Relaxed surfaces of Ga3AsS3 (Cm)

Miller indices refer to the conventional cell with roughly a = 12.7 Å, b = 3.8 Å, c = 6.6 Å, beta = 99.9°. A slab's termination, or an adsorbate's site, needn't be the most stable one. Unless it was free, the lattice is the bulk crystal's, which may come from another functional.

A (010) slab (6 As, 18 Ga and 18 S atoms), relaxed in r2SCAN+rVV10 with the first 14 atoms held:
42
Lattice="6.5925 0 0 -2.118 12.4827 0 0 0 23.3533" pbc="T T F"
S 0.088 2.203 10.735
Ga 4.552 2.775 10.735
As 4.446 5.207 10.735
Ga 2.218 6.117 10.735
S 2.194 8.408 10.735
S 0.043 11.566 10.735
Ga -2.114 12.477 10.735
S 3.253 2.166 12.618
S 1.102 5.324 12.618
Ga -1.055 6.235 12.618
S -0.971 8.444 12.618
Ga 3.494 9.016 12.618
As 3.387 11.448 12.618
Ga 1.159 12.358 12.618
S 6.143 1.9 6.145
As 4.596 5.276 6.601
S 0.092 11.835 6.865
S 2.182 8.329 7.05
Ga 0.184 0.101 7.23
Ga 4.635 3 7.305
Ga 2.565 6.216 7.405
Ga 5.529 6.188 8.73
S -0.969 8.402 8.828
Ga 3.482 8.951 8.789
As 3.347 11.424 8.828
Ga 1.099 12.3 8.798
S 3.255 2.16 8.909
S 1.109 5.223 8.895
S 2.196 8.402 14.444
S 0.09 2.161 14.525
As 4.406 5.182 14.526
S 0.05 11.464 14.458
Ga 4.541 2.71 14.565
Ga 2.158 6.058 14.555
Ga 4.47 12.429 14.624
Ga 1.506 12.458 15.949
Ga 3.576 9.242 16.048
Ga -0.875 6.343 16.123
S 3.241 2.088 16.304
S 1.151 5.593 16.488
As 3.537 11.517 16.753
S 5.084 8.141 17.209

A (310) slab (4 As, 12 Ga and 12 S atoms), relaxed in r2SCAN+rVV10 with the first 11 atoms held:
28
Lattice="6.5925 0 0 -1.059 8.4175 0 0 0 25.7804" pbc="T T F"
As 3.387 4.699 11.079
Ga 1.159 5.373 11.689
S 4.562 8.362 11.855
Ga 3.494 0.369 12.239
S 0.043 3.523 12.554
Ga 4.479 4.198 13.165
S 1.135 7.072 13.227
As 3.387 2.173 13.871
Ga 1.159 2.847 14.481
S 4.562 5.836 14.647
Ga 2.435 6.26 15.031
S 1.173 0.475 7.167
Ga 5.69 0.617 7.912
As 3.4 7.026 8.049
S 5.114 2.755 8.245
Ga 1.248 7.838 8.779
Ga 3.584 2.705 9.758
S 0.057 6.047 9.784
Ga 4.45 6.776 10.23
S 2.188 1.096 10.478
S 0.041 0.924 15.207
Ga 4.458 1.437 15.986
S 1.1 4.566 16.004
Ga 1.497 0.525 16.959
As 2.478 7.77 16.96
S 4.567 3.238 17.393
Ga 2.418 3.377 17.456
S 1.119 2.004 18.58

A (001) slab (4 As, 12 Ga and 12 S atoms), relaxed in r2SCAN+rVV10 with the first 10 atoms held:
28
Lattice="6.6046 0 0 -2.1466 7.2182 0 0 0 26.9393" pbc="T T F"
S 2.27 0.675 12.237
S 1.197 4.284 12.237
Ga 1.164 2.31 13.47
Ga 0.09 5.919 13.47
S 5.6 1.665 13.83
S 4.526 5.274 13.83
Ga 4.696 3.361 15.212
Ga 3.623 6.97 15.212
As 2.38 2.672 15.514
As 1.307 6.281 15.514
S 4.548 1.393 6.802
S 3.465 4.955 7.058
Ga 2.336 6.783 8.018
Ga 3.452 2.739 8.211
As 1.141 2.273 8.504
Ga 4.633 5.293 8.948
As 0.32 5.99 9.084
Ga 1.235 0.552 10.114
Ga 0.352 3.823 10.096
S 4.624 3.377 10.214
S 3.508 6.882 10.173
Ga 2.209 0.644 16.856
Ga 1.306 4.32 16.912
S 0.079 0.102 17.192
S -0.991 3.753 17.214
Ga 3.721 2.974 18.413
S 3.419 0.874 18.777
S 2.35 4.612 18.864

A (20-1) slab (3 As, 9 Ga and 9 S atoms), relaxed in r2SCAN+rVV10 with the first 7 atoms held:
21
Lattice="3.7653 0 0 1.8827 8.3411 0 0 0 27.7488" pbc="T T F"
S 3.765 4.562 11.903
Ga 1.883 3.245 12.471
S 1.883 7.594 13.131
Ga 3.765 6.261 13.44
S 1.883 2.261 14.443
As 3.765 5.463 15.711
Ga 1.883 3.969 15.846
S 1.883 0.482 6.928
S 3.765 3.558 7.819
Ga 1.883 7.905 7.853
Ga 1.883 2.539 8.501
S 1.883 6.611 9.558
As 1.883 1.532 10.721
Ga 3.765 0.053 10.968
S 3.765 0.236 16.821
Ga 3.765 7.254 17.373
S 1.883 3.235 18.038
Ga 3.765 1.899 18.466
S 3.765 6.352 19.388
Ga 3.765 8.334 20.354
As 3.765 1.386 20.833
